Relaxed structures: CsCl2

In CsCl2, one Cs atom in 10 was replaced by K, Sr or Ba. All runs used one cell of 30 atoms, in which the atoms and the lattice relaxed.

CsCl2 (I4/mmm), relaxed in HSE06:
{"group": "I4/mmm", "cell": {"a": 4.877, "c": 21.633}, "sites": [["Cl", "4e", 0, 0, 0.3202], ["Cl", "4e", 0, 0, 0.4523], ["Cs", "4e", 0, 0, 0.1598]]}

CsCl2 (I4/mmm), relaxed in PBEsol:
{"group": "I4/mmm", "cell": {"a": 4.707, "c": 20.383}, "sites": [["Cl", "4e", 0, 0, 0.315], ["Cl", "4e", 0, 0, 0.4465], ["Cs", "4e", 0, 0, 0.1482]]}

CsCl2 (I4/mmm), relaxed in r2SCAN+D4:
{"group": "I4/mmm", "cell": {"a": 4.736, "c": 20.593}, "sites": [["Cl", "4e", 0, 0, 0.3142], ["Cl", "4e", 0, 0, 0.4471], ["Cs", "4e", 0, 0, 0.1472]]}

K substituting for Cs in CsCl2 (I4/mmm), 1 in 10, relaxed in HSE06:
{"group": "I4", "cell": {"a": 10.798, "c": 21.615}, "sites": [["Cl", "2a", 0, 0, 0.5196], ["Cl", "2a", 0, 0, 0.6491], ["Cl", "2a", 0, 0, 0.7447], ["Cl", "2a", 0, 0, 0.8789], ["Cl", "8c", 0.0971, 0.7166, 0.0217], ["Cl", "8c", 0.099, 0.6986, 0.3823], ["Cl", "8c", 0.0993, 0.705, 0.153], ["Cl", "8c", 0.0998, 0.7, 0.2485], ["Cs", "2a", 0, 0, 0.358], ["Cs", "8c", 0.097, 0.6964, 0.542], ["Cs", "8c", 0.1013, 0.7003, 0.8595], ["K", "2a", 0, 0, 0.0216]]}

K substituting for Cs in CsCl2 (I4/mmm), 1 in 10, relaxed in PBEsol:
{"group": "I4", "cell": {"a": 10.439, "c": 20.407}, "sites": [["Cl", "2a", 0, 0, 0.514], ["Cl", "2a", 0, 0, 0.643], ["Cl", "2a", 0, 0, 0.7496], ["Cl", "2a", 0, 0, 0.8827], ["Cl", "8c", 0.0979, 0.7152, 0.0173], ["Cl", "8c", 0.0994, 0.6988, 0.3872], ["Cl", "8c", 0.0999, 0.7043, 0.148], ["Cl", "8c", 0.1002, 0.6994, 0.2546], ["Cs", "2a", 0, 0, 0.3463], ["Cs", "8c", 0.0959, 0.6965, 0.5531], ["Cs", "8c", 0.1012, 0.6999, 0.8481], ["K", "2a", 0, 0, 0.031]]}

K substituting for Cs in CsCl2 (I4/mmm), 1 in 10, relaxed in r2SCAN:
{"group": "I4", "cell": {"a": 10.578, "c": 20.788}, "sites": [["Cl", "2a", 0, 0, 0.5145], ["Cl", "2a", 0, 0, 0.6439], ["Cl", "2a", 0, 0, 0.7482], ["Cl", "2a", 0, 0, 0.883], ["Cl", "8c", 0.098, 0.717, 0.0177], ["Cl", "8c", 0.0992, 0.6986, 0.3873], ["Cl", "8c", 0.0999, 0.706, 0.149], ["Cl", "8c", 0.1001, 0.7002, 0.2531], ["Cs", "2a", 0, 0, 0.3471], ["Cs", "8c", 0.0951, 0.6958, 0.5526], ["Cs", "8c", 0.1013, 0.7002, 0.8488], ["K", "2a", 0, 0, 0.0296]]}

K substituting for Cs in CsCl2 (I4/mmm), 1 in 10, relaxed in r2SCAN+D4:
{"group": "I4", "cell": {"a": 10.497, "c": 20.621}, "sites": [["Cl", "2a", 0, 0, 0.1137], ["Cl", "2a", 0, 0, 0.2437], ["Cl", "2a", 0, 0, 0.3491], ["Cl", "2a", 0, 0, 0.4841], ["Cl", "8c", 0.0983, 0.7173, 0.6167], ["Cl", "8c", 0.0991, 0.6986, 0.9883], ["Cl", "8c", 0.0997, 0.7074, 0.7482], ["Cl", "8c", 0.0999, 0.7011, 0.8535], ["Cs", "2a", 0, 0, 0.9458], ["Cs", "8c", 0.0946, 0.6957, 0.1539], ["Cs", "8c", 0.1013, 0.7002, 0.4473], ["K", "2a", 0, 0, 0.6317]]}

Sr substituting for Cs in CsCl2 (I4/mmm), 1 in 10, spin-polarized, relaxed in HSE06 (doubtful: the cell's symmetry or starting geometry may have kept it from a lower structure):
{"group": "I4", "cell": {"a": 10.544, "c": 22.228}, "sites": [["Cl", "2a", 0, 0, 0.4904], ["Cl", "2a", 0, 0, 0.6367], ["Cl", "2a", 0, 0, 0.7543], ["Cl", "2a", 0, 0, 0.904], ["Cl", "8c", 0.0865, 0.7144, 0.1619], ["Cl", "8c", 0.0872, 0.7387, 0.0284], ["Cl", "8c", 0.0884, 0.7017, 0.2544], ["Cl", "8c", 0.0927, 0.6906, 0.3795], ["Cs", "2a", 0, 0, 0.3439], ["Cs", "8c", 0.0839, 0.7089, 0.54], ["Cs", "8c", 0.1016, 0.7147, 0.8467], ["Sr", "2a", 0, 0, 0.0273]]}

Sr substituting for Cs in CsCl2 (I4/mmm), 1 in 10, spin-polarized, relaxed in PBEsol (doubtful: the cell's symmetry or starting geometry may have kept it from a lower structure):
{"group": "I4", "cell": {"a": 10.26, "c": 20.992}, "sites": [["Cl", "2a", 0, 0, 0.4894], ["Cl", "2a", 0, 0, 0.6307], ["Cl", "2a", 0, 0, 0.7576], ["Cl", "2a", 0, 0, 0.9074], ["Cl", "8c", 0.0879, 0.7145, 0.1551], ["Cl", "8c", 0.0889, 0.7009, 0.2582], ["Cl", "8c", 0.0893, 0.7352, 0.0222], ["Cl", "8c", 0.0909, 0.6915, 0.3825], ["Cs", "2a", 0, 0, 0.3362], ["Cs", "8c", 0.0831, 0.7078, 0.5499], ["Cs", "8c", 0.1009, 0.7173, 0.8426], ["Sr", "2a", 0, 0, 0.0368]]}

Sr substituting for Cs in CsCl2 (I4/mmm), 1 in 10, spin-polarized, relaxed in r2SCAN (doubtful: the cell's symmetry or starting geometry may have kept it from a lower structure):
{"group": "I4", "cell": {"a": 10.409, "c": 21.448}, "sites": [["Cl", "2a", 0, 0, 0.0883], ["Cl", "2a", 0, 0, 0.2318], ["Cl", "2a", 0, 0, 0.3562], ["Cl", "2a", 0, 0, 0.5059], ["Cl", "8c", 0.0881, 0.7126, 0.7576], ["Cl", "8c", 0.0891, 0.6994, 0.8579], ["Cl", "8c", 0.0893, 0.7361, 0.6221], ["Cl", "8c", 0.0908, 0.6913, 0.9822], ["Cs", "2a", 0, 0, 0.9365], ["Cs", "8c", 0.0822, 0.7077, 0.1486], ["Cs", "8c", 0.1014, 0.7169, 0.4436], ["Sr", "2a", 0, 0, 0.6335]]}

Sr substituting for Cs in CsCl2 (I4/mmm), 1 in 10, spin-polarized, relaxed in r2SCAN+D4 (doubtful: the cell's symmetry or starting geometry may have kept it from a lower structure):
{"group": "I4", "cell": {"a": 10.34, "c": 21.266}, "sites": [["Cl", "2a", 0, 0, 0.4881], ["Cl", "2a", 0, 0, 0.6315], ["Cl", "2a", 0, 0, 0.7565], ["Cl", "2a", 0, 0, 0.9066], ["Cl", "8c", 0.0884, 0.7129, 0.1567], ["Cl", "8c", 0.0891, 0.6993, 0.258], ["Cl", "8c", 0.09, 0.7353, 0.021], ["Cl", "8c", 0.0906, 0.6914, 0.383], ["Cs", "2a", 0, 0, 0.3358], ["Cs", "8c", 0.0816, 0.7071, 0.5497], ["Cs", "8c", 0.1015, 0.7169, 0.8431], ["Sr", "2a", 0, 0, 0.035]]}

Ba substituting for Cs in CsCl2 (I4/mmm), 1 in 10, spin-polarized, relaxed in HSE06 (doubtful: the cell's symmetry or starting geometry may have kept it from a lower structure):
{"group": "I4", "cell": {"a": 10.629, "c": 22.009}, "sites": [["Ba", "2a", 0, 0, 0.0399], ["Cl", "2a", 0, 0, 0.4901], ["Cl", "2a", 0, 0, 0.6384], ["Cl", "2a", 0, 0, 0.7572], ["Cl", "2a", 0, 0, 0.9084], ["Cl", "8c", 0.0858, 0.7151, 0.1594], ["Cl", "8c", 0.0873, 0.705, 0.2532], ["Cl", "8c", 0.0897, 0.727, 0.0244], ["Cl", "8c", 0.092, 0.6926, 0.3778], ["Cs", "2a", 0, 0, 0.3423], ["Cs", "8c", 0.0843, 0.7117, 0.5401], ["Cs", "8c", 0.1001, 0.7159, 0.8511]]}

Ba substituting for Cs in CsCl2 (I4/mmm), 1 in 10, spin-polarized, relaxed in PBEsol (doubtful: the cell's symmetry or starting geometry may have kept it from a lower structure):
{"group": "I4", "cell": {"a": 10.31, "c": 20.841}, "sites": [["Ba", "2a", 0, 0, 0.0516], ["Cl", "2a", 0, 0, 0.4898], ["Cl", "2a", 0, 0, 0.6326], ["Cl", "2a", 0, 0, 0.7606], ["Cl", "2a", 0, 0, 0.9128], ["Cl", "8c", 0.0866, 0.7179, 0.1525], ["Cl", "8c", 0.0872, 0.7056, 0.2569], ["Cl", "8c", 0.0898, 0.693, 0.3811], ["Cl", "8c", 0.0912, 0.7259, 0.0188], ["Cs", "2a", 0, 0, 0.3359], ["Cs", "8c", 0.0846, 0.7096, 0.5495], ["Cs", "8c", 0.0997, 0.7193, 0.8454]]}

Ba substituting for Cs in CsCl2 (I4/mmm), 1 in 10, spin-polarized, relaxed in r2SCAN (doubtful: the cell's symmetry or starting geometry may have kept it from a lower structure):
{"group": "I4", "cell": {"a": 10.464, "c": 21.281}, "sites": [["Ba", "2a", 0, 0, 0.0487], ["Cl", "2a", 0, 0, 0.4886], ["Cl", "2a", 0, 0, 0.6336], ["Cl", "2a", 0, 0, 0.7592], ["Cl", "2a", 0, 0, 0.9116], ["Cl", "8c", 0.0871, 0.7161, 0.155], ["Cl", "8c", 0.0877, 0.7041, 0.2568], ["Cl", "8c", 0.0896, 0.6929, 0.3807], ["Cl", "8c", 0.0912, 0.7257, 0.0187], ["Cs", "2a", 0, 0, 0.3359], ["Cs", "8c", 0.0839, 0.7097, 0.5484], ["Cs", "8c", 0.1, 0.719, 0.8461]]}

Ba substituting for Cs in CsCl2 (I4/mmm), 1 in 10, spin-polarized, relaxed in r2SCAN+D4 (doubtful: the cell's symmetry or starting geometry may have kept it from a lower structure):
{"group": "I4", "cell": {"a": 10.388, "c": 21.122}, "sites": [["Ba", "2a", 0, 0, 0.6499], ["Cl", "2a", 0, 0, 0.0884], ["Cl", "2a", 0, 0, 0.2332], ["Cl", "2a", 0, 0, 0.3593], ["Cl", "2a", 0, 0, 0.5119], ["Cl", "8c", 0.0873, 0.7159, 0.7543], ["Cl", "8c", 0.0877, 0.7036, 0.8571], ["Cl", "8c", 0.0895, 0.6928, 0.9815], ["Cl", "8c", 0.0917, 0.7252, 0.6177], ["Cs", "2a", 0, 0, 0.9352], ["Cs", "8c", 0.084, 0.7091, 0.1497], ["Cs", "8c", 0.1001, 0.719, 0.4452]]}
